Relaxed structures: Im-3m Ta(110) on R3c LiTaO3(11-20)

10 cells of Ta(110) on 2 of LiTaO3(11-20), with [1-15] along [1-100]; the film is strained by +4.8% and +1.0% in the plane and −3.0% along its normal. The learned potential PET-MAD placed the film on the substrate, for up to three pairs of terminations. DFT then relaxed up to 6 Å on each side of the interface, with the rest of the substrate held and the rest of the film rigid, and the same atoms of each slab alone.

The strained slab of Im-3m Ta(110) alone (Ta50), relaxed in r2SCAN+rVV10:
50
Lattice="-4.7931 7.4462 0 -6.1141 -7.4462 0 0 0 22.4" pbc="T T F"
Ta -4.766 -5.64 6.788
Ta -7.294 -3.406 6.788
Ta -4.501 -2.661 6.788
Ta -1.709 -1.917 6.788
Ta -9.822 -1.171 6.788
Ta -7.03 -0.427 6.788
Ta -4.237 0.317 6.788
Ta -1.444 1.063 6.788
Ta -6.766 2.552 6.788
Ta -3.972 3.296 6.788
Ta -6.03 -4.523 8.943
Ta -3.237 -3.778 8.943
Ta -8.558 -2.289 8.943
Ta -5.766 -1.544 8.943
Ta -2.973 -0.8 8.943
Ta -0.18 -0.055 8.943
Ta -8.294 0.689 8.943
Ta -5.501 1.434 8.943
Ta -2.708 2.179 8.943
Ta -5.237 4.412 8.943
Ta -4.766 -5.64 11.2
Ta -7.294 -3.406 11.2
Ta -4.501 -2.662 11.2
Ta -1.709 -1.917 11.2
Ta -9.823 -1.173 11.2
Ta -7.03 -0.428 11.2
Ta -4.237 0.317 11.2
Ta -1.444 1.061 11.2
Ta -6.766 2.551 11.2
Ta -3.973 3.295 11.2
Ta -6.026 -4.519 13.503
Ta -3.233 -3.775 13.503
Ta -8.555 -2.286 13.503
Ta -5.762 -1.541 13.503
Ta -2.969 -0.797 13.503
Ta -0.176 -0.052 13.503
Ta -8.29 0.693 13.503
Ta -5.498 1.437 13.503
Ta -2.705 2.182 13.503
Ta -5.233 4.416 13.503
Ta -4.758 -5.633 15.632
Ta -7.286 -3.399 15.632
Ta -4.493 -2.654 15.632
Ta -1.7 -1.91 15.632
Ta -9.815 -1.165 15.632
Ta -7.022 -0.421 15.632
Ta -4.229 0.324 15.632
Ta -1.436 1.069 15.632
Ta -6.758 2.558 15.632
Ta -3.965 3.303 15.632

The interface (Li32O96Ta82), relaxed in r2SCAN+rVV10:
210
Lattice="-4.7931 7.4462 0 -6.1141 -7.4462 0 0 0 44.8" pbc="T T F"
O -4.386 -2.174 6.932
O -3.725 5.272 6.932
O -9.509 1.202 7.424
O -4.055 1.202 7.424
O -6.535 -3.993 7.647
O -5.874 3.453 7.647
Ta -5.689 -2.238 8.104
Ta -5.029 5.208 8.104
O -6.241 -0.312 8.24
O -0.787 -0.312 8.24
Ta -6.19 -5.823 8.311
Li -8.206 0.148 8.342
Li -2.752 0.148 8.342
Ta -5.529 1.623 8.311
Li -8.445 -3.738 8.382
Li -7.785 3.708 8.382
O -7.508 1.908 9.233
O -2.054 1.908 9.233
O -4.548 -2.78 9.476
O -3.887 4.666 9.476
O -7.269 -2.586 9.789
O -6.608 4.86 9.789
O -5.458 -5.52 10.001
O -4.797 1.926 10.001
O -8.823 -0.293 10.238
O -3.37 -0.293 10.238
Li -5.809 -3.626 10.858
Ta -8.673 -2.092 10.901
Ta -3.219 -2.092 10.901
Ta -8.343 1.626 10.895
Ta -2.889 1.626 10.895
Li -5.148 3.82 10.858
Li -10.758 0.046 11.078
Li -5.304 0.046 11.078
O -3.566 -4.036 11.548
O -2.906 3.411 11.548
O -5.083 -1.743 11.839
O -4.422 5.703 11.839
O -6.853 0.999 11.896
O -1.4 0.999 11.896
O -9.596 1.03 12.462
O -4.142 1.03 12.462
O -7.796 -1.743 12.552
O -2.342 -1.743 12.552
O -6.329 -4.015 12.818
O -5.669 3.431 12.818
Ta -6.311 -5.818 13.472
Li -8.477 -3.702 13.472
Ta -5.981 -2.094 13.472
Li -8.147 0.021 13.472
Li -2.694 0.021 13.472
Ta -5.65 1.629 13.472
Li -7.817 3.745 13.472
Ta -5.32 5.352 13.472
O -5.999 -0.292 14.125
O -0.545 -0.292 14.125
O -7.463 1.983 14.38
O -2.01 1.983 14.38
O -4.454 -2.692 14.466
O -3.794 4.754 14.466
O -7.181 -2.692 15.034
O -6.521 4.754 15.034
O -5.397 -5.463 15.119
O -4.737 1.983 15.119
O -8.726 -0.292 15.374
O -3.272 -0.292 15.374
Li -5.751 -3.702 16.028
Ta -8.707 -2.095 16.028
Ta -3.254 -2.095 16.028
Li -10.874 0.021 16.028
Li -5.42 0.021 16.028
Ta -8.377 1.629 16.028
Ta -2.924 1.629 16.028
Li -5.09 3.745 16.028
O -3.602 -4.015 16.681
O -2.942 3.431 16.681
O -5.067 -1.74 16.937
O -4.406 5.706 16.937
O -6.851 1.031 17.022
O -1.397 1.031 17.022
O -9.578 1.031 17.59
O -4.124 1.031 17.59
O -7.794 -1.74 17.676
O -2.34 -1.74 17.676
O -6.329 -4.015 17.931
O -5.669 3.431 17.931
Ta -6.311 -5.818 18.584
Li -8.477 -3.702 18.584
Ta -5.981 -2.094 18.584
Li -8.147 0.021 18.584
Li -2.694 0.021 18.584
Ta -5.65 1.629 18.584
Li -7.817 3.745 18.584
Ta -5.32 5.352 18.584
O -5.999 -0.292 19.238
O -0.545 -0.292 19.238
O -7.463 1.983 19.493
O -2.01 1.983 19.493
O -4.454 -2.692 19.579
O -3.794 4.754 19.579
O -7.181 -2.692 20.146
O -6.521 4.754 20.146
O -5.397 -5.463 20.232
O -4.737 1.983 20.232
O -8.726 -0.292 20.487
O -3.272 -0.292 20.487
Li -5.751 -3.702 21.141
Ta -8.707 -2.095 21.141
Ta -3.254 -2.095 21.141
Li -10.874 0.021 21.141
Li -5.42 0.021 21.141
Ta -8.377 1.629 21.141
Ta -2.924 1.629 21.141
Li -5.09 3.745 21.141
O -3.602 -4.015 21.794
O -2.942 3.431 21.794
O -5.039 -1.74 22.073
O -6.839 1.044 22.136
O -1.388 1.008 22.111
O -4.375 5.715 22.069
O -9.577 1.043 22.697
O -4.114 1.044 22.701
O -2.309 -1.78 22.791
O -7.796 -1.739 22.795
O -6.316 -4.011 23.025
O -5.578 3.441 23.069
Li -2.67 0.03 23.617
Li -7.814 3.747 23.644
Ta -6.392 -5.801 23.682
Ta -6.034 -2.094 23.707
Li -8.22 -0.02 23.672
Ta -5.666 1.628 23.669
Ta -5.263 5.36 23.719
Li -2.4 3.727 23.832
O -6.03 -0.281 24.334
O -0.534 -0.294 24.346
O -1.976 1.934 24.595
O -7.406 2.089 24.638
O -4.472 -2.746 24.732
O -3.797 4.893 24.862
O -7.055 -2.711 25.269
O -6.451 4.717 25.305
O -5.396 -5.511 25.366
O -3.328 -0.339 25.38
O -4.829 1.919 25.401
O -8.598 -0.259 25.642
Li -5.718 -3.804 26.128
Ta -3.235 -2.073 26.086
Li -5 3.737 26.129
Li -0.11 0.011 26.202
Li -5.727 0.247 26.162
Ta -8.453 1.548 26.173
Ta -3.095 1.494 26.294
Ta -8.56 -2.148 26.444
O -2.819 3.384 26.69
O -3.673 -3.947 27.087
O -1.467 0.962 27.262
O -6.821 1.387 27.481
O -2.227 -1.466 27.704
O -7.094 -1.409 27.653
Ta -3.107 3.455 28.749
Ta -3.084 0.263 28.772
Ta -6.398 -6.243 28.874
Ta -3.646 -2.631 28.903
Ta -8.936 -0.945 28.906
Ta -5.966 -0.232 28.916
Ta -8.538 2.004 28.892
Ta -5.696 2.588 28.92
Ta -5.459 5.466 28.93
Ta -6.48 -3.1 28.956
Ta -5.059 -4.363 31.119
Ta -1.943 -0.674 31.118
Ta -4.443 1.536 31.118
Ta -1.699 2.309 31.058
Ta -6.995 3.823 31.116
Ta -7.55 -2.136 31.16
Ta -4.766 -1.408 31.159
Ta -10.085 0.07 31.163
Ta -7.258 0.834 31.168
Ta -4.212 4.541 31.175
Ta -6.527 -6.243 33.375
Ta -6.263 -3.265 33.375
Ta -3.47 -2.52 33.375
Ta -8.792 -1.031 33.375
Ta -5.999 -0.286 33.375
Ta -3.206 0.458 33.375
Ta -8.528 1.948 33.375
Ta -5.735 2.692 33.375
Ta -2.942 3.437 33.375
Ta -5.471 5.671 33.375
Ta -4.995 -4.378 35.678
Ta -7.523 -2.144 35.678
Ta -4.731 -1.399 35.678
Ta -1.938 -0.655 35.678
Ta -10.052 0.09 35.678
Ta -7.259 0.835 35.678
Ta -4.466 1.579 35.678
Ta -1.673 2.324 35.678
Ta -6.995 3.813 35.678
Ta -4.202 4.558 35.678
Ta -6.519 -6.236 37.807
Ta -6.255 -3.257 37.807
Ta -3.462 -2.513 37.807
Ta -8.784 -1.023 37.807
Ta -5.991 -0.279 37.807
Ta -3.198 0.466 37.807
Ta -8.519 1.955 37.807
Ta -5.727 2.7 37.807
Ta -2.934 3.444 37.807
Ta -5.462 5.678 37.807
